Relaxed structures: Fm-3m KH(110) on Fd-3m Ge(110)

3 cells of KH(110) on 3 of Ge(110), with [1-1-2] along [1-1-2]; the film is strained by +0.6% and +0.6% in the plane and −0.2% along its normal. The learned potential PET-MAD placed the film on the substrate, for up to three pairs of terminations. DFT then relaxed up to 6 Å on each side of the interface, with the rest of the substrate held and the rest of the film rigid, and the same atoms of each slab alone.

The interface (66 Ge, 36 H and 30 K atoms), relaxed in r2SCAN+rVV10:
132
Lattice="4.0008 5.658 0 -8.0016 5.658 0 0 0 56" pbc="T T F"
H 0.011 1.942 7.338
H -6 5.136 7.335
H -1.999 5.136 7.335
H 2.002 5.136 7.335
H -3.99 7.6 7.338
H 0.011 7.6 7.338
Ge -3.997 2.852 8.58
Ge 0.004 2.852 8.58
Ge -1.997 4.229 8.58
Ge 2.004 4.229 8.58
Ge -3.997 8.509 8.58
Ge -1.997 9.887 8.58
Ge 0.004 1.418 10.551
Ge -5.998 5.659 10.552
Ge -1.997 5.659 10.552
Ge 2.004 5.659 10.552
Ge -3.997 7.076 10.551
Ge 0.004 7.076 10.551
Ge -3.999 2.829 12.554
Ge 0.002 2.829 12.554
Ge -5.999 4.246 12.554
Ge -1.998 4.246 12.554
Ge 2.003 4.246 12.554
Ge -3.999 8.487 12.554
Ge 0 1.415 14.555
Ge -6.001 5.658 14.555
Ge -2 5.658 14.555
Ge 2 5.658 14.555
Ge -4.001 7.072 14.555
Ge 0 7.072 14.555
Ge -4.001 2.829 16.555
Ge 0 2.829 16.555
Ge -6.001 4.244 16.555
Ge -2 4.244 16.555
Ge 2 4.244 16.555
Ge -4.001 8.487 16.555
Ge 0 1.415 18.555
Ge -6.001 5.658 18.555
Ge -2 5.658 18.555
Ge 2 5.658 18.555
Ge -4.001 7.072 18.555
Ge 0 7.072 18.555
Ge -4.001 2.829 20.556
Ge 0 2.829 20.556
Ge -6.001 4.244 20.556
Ge -2 4.244 20.556
Ge 2 4.244 20.556
Ge -4.001 8.487 20.556
Ge 0 1.415 22.556
Ge -6.001 5.658 22.556
Ge -2 5.658 22.556
Ge 2 5.658 22.556
Ge -4.001 7.072 22.556
Ge 0 7.072 22.556
Ge -4.003 2.839 24.545
Ge -0.007 2.851 24.549
Ge 2.01 4.248 24.546
Ge -2.01 9.904 24.544
Ge -2.002 4.262 24.578
Ge -3.999 8.47 24.567
Ge -0.012 1.382 26.542
Ge -5.989 5.689 26.511
Ge 1.967 5.659 26.528
Ge -0.027 7.082 26.538
Ge -2.01 5.649 26.599
Ge -3.997 7.107 26.603
Ge 0.067 3.2 28.146
Ge -3.979 2.999 28.429
Ge -2.156 9.812 28.396
Ge 2.118 4.371 28.622
Ge -4.044 8.289 28.733
Ge -1.912 4.444 28.808
H -6.233 5.072 29.696
H -0.213 7.786 29.737
K -1.944 1.415 30.587
K -4.058 5.548 30.83
K -5.573 8.882 31.464
H 0.17 2.256 31.568
K -0.68 4.352 32.677
K -1.849 8.087 32.737
H -3.363 3.494 32.825
H 2.077 5.29 33.051
H -4.504 7.094 33.072
K -7.303 6.168 33.197
H -1.252 6.241 34.732
K 1.4 7.2 34.833
H -2.562 9.874 34.837
K -3.871 5.249 34.924
H 0.082 2.441 35.001
K -5.289 9.021 35.005
H -3.247 3.371 36.887
K -0.58 4.314 36.887
H 2.087 5.257 36.887
K -7.248 6.2 36.887
H -4.581 7.143 36.887
K -1.914 8.086 36.887
H 0.087 2.428 38.871
K -3.914 5.257 38.871
H -1.247 6.2 38.871
K 1.42 7.143 38.871
K -5.248 9.029 38.871
H -2.58 9.972 38.871
H -3.247 3.371 40.855
K -0.58 4.314 40.855
H 2.087 5.257 40.855
K -7.248 6.2 40.855
H -4.581 7.143 40.855
K -1.914 8.086 40.855
H 0.087 2.428 42.839
K -3.914 5.257 42.839
H -1.247 6.2 42.839
K 1.42 7.143 42.839
K -5.248 9.029 42.839
H -2.58 9.972 42.839
H -3.248 3.373 44.753
K -0.581 4.317 44.8
H 2.087 5.259 44.753
K -7.249 6.203 44.8
H -4.581 7.145 44.753
K -1.915 8.089 44.8
H 0.089 2.433 46.842
K -3.909 5.264 46.778
H -1.245 6.205 46.842
K 1.426 7.15 46.778
K -5.242 9.036 46.778
H -2.579 9.977 46.842
H -3.241 3.386 48.579
H 2.093 5.272 48.579
H -4.575 7.158 48.579
K -0.57 4.317 48.69
K -7.238 6.203 48.69
K -1.903 8.089 48.69

The strained slab of Fm-3m KH(110) alone (30 H and 30 K atoms), relaxed in r2SCAN+rVV10:
60
Lattice="4.0008 5.658 0 -8.0016 5.658 0 0 0 30.72" pbc="T T F"
K -3.915 5.281 6.532
K 1.419 7.167 6.532
K -5.249 9.053 6.532
H 0.079 2.463 6.643
H -1.254 6.235 6.643
H -2.588 10.007 6.643
H -3.256 3.397 8.381
K -0.585 4.342 8.445
H 2.078 5.283 8.381
K -7.253 6.228 8.445
H -4.59 7.169 8.381
K -1.919 8.114 8.445
K -3.92 5.282 10.424
K 1.415 7.168 10.424
K -5.253 9.055 10.424
H 0.079 2.451 10.47
H -1.255 6.223 10.47
H -2.588 9.995 10.47
H -3.253 3.394 12.385
K -0.586 4.337 12.385
H 2.081 5.28 12.385
K -7.254 6.223 12.385
H -4.587 7.166 12.385
K -1.92 8.109 12.385
H 0.081 2.451 14.369
K -3.92 5.28 14.369
H -1.253 6.223 14.369
K 1.415 7.166 14.369
K -5.253 9.052 14.369
H -2.586 9.995 14.369
H -3.253 3.394 16.353
K -0.586 4.337 16.353
H 2.081 5.28 16.353
K -7.254 6.223 16.353
H -4.587 7.166 16.353
K -1.92 8.109 16.353
H 0.081 2.451 18.337
K -3.92 5.28 18.337
H -1.253 6.223 18.337
K 1.415 7.166 18.337
K -5.253 9.052 18.337
H -2.586 9.995 18.337
H -3.254 3.396 20.251
K -0.587 4.34 20.298
H 2.081 5.282 20.251
K -7.255 6.226 20.298
H -4.587 7.168 20.251
K -1.92 8.112 20.298
H 0.083 2.456 22.34
K -3.915 5.287 22.276
H -1.251 6.228 22.34
K 1.42 7.173 22.276
K -5.248 9.059 22.276
H -2.585 10 22.34
H -3.247 3.409 24.077
H 2.087 5.295 24.077
H -4.581 7.181 24.077
K -0.576 4.34 24.188
K -7.244 6.226 24.188
K -1.909 8.112 24.188
